Relaxed crystal structures

Rb2CdGeSe4 (I-42m), relaxed in r2SCAN:
{"group": "I-42m", "cell": {"a": 8.326, "c": 6.916}, "sites": [["Rb", "4c", 0, 0.5, 0], ["Cd", "2a", 0, 0, 0], ["Ge", "2b", 0, 0, 0.5], ["Se", "8i", 0.1578, 0.1578, 0.2829]]}

Rb2InGe4As7 (Cm), relaxed in r2SCAN:
{"group": "Cm", "cell": {"a": 16.761, "b": 3.84, "c": 12.518, "beta": 89.74}, "sites": [["Rb", "2a", 0, 0, 0], ["Rb", "2a", 0.4682, 0, 0.5282], ["In", "2a", 0.1997, 0, 0.5834], ["Ge", "2a", 0.0736, 0, 0.7172], ["Ge", "2a", 0.2606, 0, 0.0686], ["Ge", "2a", 0.7004, 0, 0.3004], ["Ge", "2a", 0.7615, 0, 0.8048], ["As", "2a", 0.1355, 0, 0.3832], ["As", "2a", 0.329, 0, 0.8952], ["As", "2a", 0.376, 0, 0.1962], ["As", "2a", 0.617, 0, 0.831], ["As", "2a", 0.6731, 0, 0.1079], ["As", "2a", 0.8051, 0, 0.6195], ["As", "2a", 0.847, 0, 0.3181]]}

Cu2ZnGeTeS3 (Cm), relaxed in r2SCAN:
{"group": "Cm", "cell": {"a": 7.782, "b": 7.66, "c": 6.691, "beta": 124.89}, "sites": [["Cu", "4b", 0, 0.22, 0], ["Zn", "2a", 0.4913, 0, 0.4573], ["Ge", "2a", 0.9679, 0, 0.4672], ["Te", "2a", 0.3686, 0, 0.7474], ["S", "2a", 0.8592, 0, 0.7175], ["S", "4b", 0.3564, 0.2596, 0.2175]]}

Cu2ZnGeTeS3 (P1), relaxed in r2SCAN:
{"group": "P1", "cell": {"a": 5.48, "b": 5.486, "c": 6.648, "alpha": 65.84, "beta": 65.86, "gamma": 89.4}, "sites": [["Cu", "1a", 0.99, 0.99, 0.98], ["Cu", "1a", 0.7057, 0.2625, 0.5308], ["Zn", "1a", 0.2617, 0.7175, 0.5218], ["Ge", "1a", 0.5157, 0.5154, 0.9981], ["Te", "1a", 0.106, 0.1228, 0.2615], ["S", "1a", 0.6342, 0.6263, 0.2437], ["S", "1a", 0.382, 0.8705, 0.7568], ["S", "1a", 0.8635, 0.377, 0.7559]]}

Ga4GeSb2Te (I-42m), relaxed in r2SCAN:
{"group": "I-42m", "cell": {"a": 6.055, "c": 12.106}, "sites": [["Ga", "8i", 0.2278, 0.2278, 0.1224], ["Ge", "2a", 0, 0, 0], ["Sb", "4d", 0, 0.5, 0.25], ["Te", "2b", 0, 0, 0.5]]}

Rb2CdGeSe4 (Fddd), relaxed in r2SCAN:
{"group": "Fddd", "origin": 2, "cell": {"a": 6.757, "b": 17.944, "c": 26.788}, "sites": [["Rb", "16g", 0.125, 0.125, 0.4699], ["Cd", "8a", 0.125, 0.125, 0.125], ["Ge", "8b", 0.125, 0.125, 0.625], ["Se", "32h", 0.4078, 0.1974, 0.1747]]}

Rb2CdGeSe4 (Fddd), relaxed in r2SCAN:
{"group": "Fddd", "origin": 2, "cell": {"a": 6.538, "b": 14.1, "c": 23.369}, "sites": [["Rb", "16g", 0.125, 0.125, 0.4414], ["Cd", "8a", 0.125, 0.125, 0.125], ["Ge", "8b", 0.125, 0.125, 0.625], ["Se", "32h", 0.4101, 0.0283, 0.1825]]}
